Relaxed structures: amorphous Si62Sr38 oxide

A learned potential made each cell by melting and quenching, and DFT then relaxed it at 0 K.

A cell of the glass, with its volume free (O63Si24Sr15), relaxed in r2SCAN+rVV10:
102
Lattice="11.4308 0 0 0 11.4308 0 0 0 11.4308" pbc="T T T"
Si 5.848 3.787 0.156
Sr 1.3 4.096 0.187
O 4.882 2.491 0.37
Si 4.055 6.281 0.513
O 6.695 10.626 0.536
O 0.895 11.2 0.496
O 1.111 7.954 0.827
O 5.142 5.084 0.894
O 4.581 7.707 0.879
Sr 10.49 9.357 0.906
Si 8.614 4.447 0.98
O 8.377 8.13 1.017
Si 10.365 2.136 1.121
O 7.197 3.619 1.093
O 2.524 1.861 1.222
O 9.082 1.124 1.269
Sr 2.981 9.586 1.272
O 2.71 5.885 1.362
Si 1.367 0.74 1.686
Si 4.114 1.886 1.682
O 9.798 3.584 1.673
O 4.611 0.324 1.837
Si 1.416 6.818 1.921
Si 6.037 10.912 1.934
O 8.432 5.674 1.994
O 0.075 1.656 2.197
O 0.324 5.719 2.225
Si 8.215 7.285 2.346
Si 8.663 0.546 2.762
O 5.469 9.597 2.793
O 7.058 0.31 2.914
O 6.635 7.177 2.863
O 1.955 11.348 2.932
O 4.417 2.729 2.997
O 9.524 10.671 3.047
O 1.948 7.714 3.225
Sr 5.938 4.658 3.326
O 9.144 7.584 3.606
Si 5.734 8.252 3.708
Sr 10.174 5.372 3.931
O 9.052 1.641 3.957
O 4.388 7.337 3.954
O 8.031 4.111 4.449
Sr 0.05 0.173 4.475
Si 2.895 7.594 4.537
Sr 3.459 1.125 4.839
O 1.251 2.201 4.775
Si 8.27 2.638 5.027
O 6.372 8.606 5.113
Sr 8.548 9.6 5.119
O 10.968 9.435 5.264
O 6.859 1.961 5.412
O 2.468 6.283 5.393
O 2.878 8.933 5.432
O 0.486 4.538 5.657
Si 1.086 3.045 6.07
O 0.004 6.944 6.147
O 1.793 11.242 6.163
Si 1.19 5.868 6.288
O 9.209 2.752 6.364
Si 11.181 8.531 6.521
O 4.846 0.979 6.743
Si 2.296 9.845 6.696
Si 6.447 1.069 6.77
O 2.549 3.315 6.781
O 7.248 11.082 6.818
O 0.159 2.507 7.309
O 9.802 8.531 7.374
O 1.065 8.961 7.416
Sr 5.737 8.932 7.457
Si 10.007 2.576 7.786
O 1.591 5.5 7.821
O 3.467 9.988 7.781
O 6.859 1.988 8.073
O 3.642 7.396 8.062
Si 2.604 4.227 8.158
Sr 7.21 4.561 8.207
O 4.161 4.767 8.18
O 9.736 4.034 8.558
O 9.782 1.274 8.653
Si 4.423 6.294 8.863
O 9.235 6.538 8.973
O 5.997 6.602 8.961
Si 9.385 8.219 8.961
Sr 4.578 2.07 9.054
O 7.97 8.956 9.12
Sr 7.758 0.016 9.382
O 2.274 3.364 9.446
Si 3.756 10.411 9.384
O 5.386 10.438 9.409
O 3.065 0.409 9.631
Sr 0.768 0.932 9.569
Si 9.981 5.251 9.689
Sr 1.477 7.657 9.673
O 10.556 8.719 9.934
O 6.104 3.867 10.06
O 0.011 5.524 10.196
O 3.656 6.07 10.365
O 3.105 9.309 10.352
O 8.902 4.831 10.88
Sr 6.442 8.461 10.933
O 11.042 2.369 11.146

A cell of the glass, with its volume free (O63Si24Sr15), relaxed in r2SCAN+rVV10:
102
Lattice="11.3096 0 0 0 11.3096 0 0 0 11.3096" pbc="T T T"
Si 7.41 9.934 0.202
O 10.74 4.569 0.467
Sr 5.258 7.622 0.641
Sr 0.37 6.989 0.782
O 1.304 2.871 0.91
O 3.984 2.781 0.988
O 3.575 9.644 1.005
O 8.262 4.702 1.089
Si 8.596 1.821 1.482
O 2.659 6.794 1.611
O 7.062 9.394 1.647
O 9.218 0.314 1.653
Sr 4.94 0.524 1.662
Si 9.724 4.469 1.749
Si 2.658 2.881 1.839
O 7.076 1.912 2.014
O 9.605 2.884 2.217
O 0.352 0.367 2.321
O 4.685 5.339 2.342
O 10.421 9.264 2.376
O 6.853 6.653 2.476
Si 10.304 10.819 2.628
O 2.609 1.558 2.823
O 2.445 4.235 2.765
O 10.141 5.615 2.776
Si 3.105 5.75 2.763
Si 6.092 5.471 3.183
Sr 8.42 8.139 3.31
O 6.945 4.096 3.441
Sr 2.998 8.871 3.421
Si 1.348 0.833 3.546
Si 6.69 2.498 3.544
O 5.227 2.065 3.907
O 4.91 10.341 3.865
O 2.955 6.451 4.182
O 9.934 11.234 4.185
O 7.888 1.764 4.398
O 1.813 10.855 4.376
O 0.636 1.954 4.508
O 7.616 10.403 4.451
O 5.596 5.813 4.729
Si 8.521 0.374 4.896
O 6.167 8.327 4.93
Si 6.072 9.956 4.91
Sr 10.013 5.191 5.205
O 7.953 6.529 5.613
Si 6.401 6.902 5.649
Sr 4.083 0.758 5.663
Sr 3.692 4.48 5.726
Si 0.95 2.657 5.973
O 0.749 4.24 6.015
O 5.917 10.621 6.331
Sr 0.225 10.605 6.403
O 8.969 0.615 6.451
O 2.436 2.334 6.467
O 9.04 3.383 6.519
O 10.369 8.579 6.648
O 11.188 1.839 6.987
O 5.695 3.533 7.01
Si 9.547 2.028 7.141
O 5.802 6.73 7.17
O 2.592 10.773 7.245
O 3.222 6.069 7.387
O 4.18 8.606 7.498
Sr 7.576 4.987 7.642
O 10.071 6.053 7.582
Si 9.919 7.625 7.82
Si 4.35 7.014 8.017
O 4.859 1.157 8.085
Si 2.992 9.507 8.106
Sr 1.084 5.399 8.23
Si 5.284 2.695 8.32
O 1.675 8.553 8.306
O 8.43 8.018 8.484
O 9.14 1.888 8.727
Sr 6.017 10.494 8.666
Sr 2.499 1.479 8.881
O 0.083 10.591 8.996
O 4.02 3.367 9.069
O 6.658 2.657 9.34
O 10.778 7.908 9.318
Si 0.558 9.123 9.368
O 4.403 6.992 9.601
O 3.511 9.956 9.623
Si 8.197 2.697 9.781
O 0.476 2.936 9.778
O 8.558 4.308 9.85
Si 8.385 8.185 10.099
O 6.832 8.685 10.41
O 1.61 5.182 10.667
O 6.41 5.633 10.733
Sr 4.135 4.795 10.846
Sr 11.076 0.765 10.9
O 8.797 6.799 10.867
O 1.307 9.081 10.859
O 8.968 9.534 10.886
Si 0.747 3.876 11.045
Si 7.931 5.38 10.983
O 6.696 11.258 11.016
O 2.147 0.296 11.089
Si 2.665 10.103 11.072
O 8.68 2.047 11.188

A cell of the glass, with its volume free (O63Si24Sr15), relaxed in r2SCAN+rVV10:
102
Lattice="11.4221 0 0 0 11.4221 0 0 0 11.4221" pbc="T T T"
O 1.523 7.998 0.108
O 4.235 8.411 0.506
O 4.872 0.687 0.634
Sr 9.207 2.757 0.649
O 6.068 5.249 0.586
Sr 7.437 8.654 0.633
Sr 3.217 4.792 0.807
O 11.302 11.081 0.763
O 2.754 2.303 1.072
Sr 10.97 7.333 1.147
Si 3.928 1.458 1.74
O 7.164 3.08 1.707
O 9.562 9.294 1.768
Si 6.698 4.577 1.938
O 11.095 3.727 1.959
Si 10.23 10.716 2.03
Si 4.467 8.177 2.108
O 9.381 0.64 2.253
Sr 0.816 1.613 2.436
O 6.005 7.966 2.409
O 7.961 5.475 2.507
O 3.067 0.391 2.609
O 1.143 5.835 2.647
O 3.402 6.964 2.567
O 4.869 2.272 2.753
O 3.832 9.452 2.806
O 5.427 4.763 2.963
Si 0.059 4.665 3.167
O 1.123 8.411 3.287
O 11.396 10.727 3.263
Si 2.012 7.039 3.386
O 10.266 5.586 3.744
Si 3.694 10.739 3.725
Sr 7.399 1.498 3.796
Si 4.796 3.525 3.81
Si 8.684 4.984 3.929
O 3.217 3.905 3.984
O 8.734 3.427 4.165
Si 0.915 9.776 4.197
O 0.717 3.789 4.385
O 4.984 11.343 4.383
O 2.311 10.499 4.597
Sr 6.998 8.081 4.673
O 9.478 8.542 4.902
O 2.004 6.756 4.951
O 5.592 3.145 5.113
Si 2.149 3.52 5.177
O 8.095 5.828 5.157
O 4.634 8.33 5.321
O 2.254 2.024 5.677
O 0.268 9.683 5.687
Si 10.061 9.438 6.078
O 7.301 1.007 6.217
Sr 10.227 6.427 6.266
Sr 4.801 1.106 6.443
O 2.307 4.638 6.36
O 9.625 11.021 6.398
Si 2.174 6.296 6.477
O 7.396 9.707 6.495
Sr 6.835 4.53 6.837
Si 4.813 7.774 6.781
Si 7.992 11.144 6.846
O 6.148 6.885 6.983
Sr 0.92 0.545 7.122
O 3.536 6.773 7.198
O 0.958 6.603 7.447
O 10.088 8.59 7.455
O 4.865 8.991 7.947
O 4.977 2.994 7.965
O 3.092 11.129 7.961
O 8.948 5.622 8.263
Sr 7.785 8.09 8.329
O 7.943 11.277 8.512
O 1.173 2.587 8.728
Sr 2.893 4.765 8.837
Si 3.919 10.004 8.764
Sr 0.286 8.422 9.241
Si 5.403 3.142 9.495
O 6.308 4.522 9.482
O 0.482 11.128 9.544
Si 9.607 5.349 9.715
O 2.947 9.104 9.716
O 10.365 3.859 9.751
O 4.855 10.986 9.752
Si 0.443 3.265 10.007
Si 8.456 10.898 9.98
O 6.262 1.848 10.071
Sr 2.693 1.235 10.158
O 9.003 9.428 10.173
O 10.444 6.577 10.312
O 6.919 7.083 10.322
O 4.107 3.306 10.409
O 3.397 6.466 10.408
O 9.495 0.643 10.482
Si 6.893 5.539 10.627
Si 5.792 0.447 10.737
Si 11.096 0.376 10.731
O 1.381 4.323 10.712
O 8.427 4.967 10.863
Si 3.014 7.929 10.919
O 7.151 11.035 11.049
O 0.195 1.926 11.051
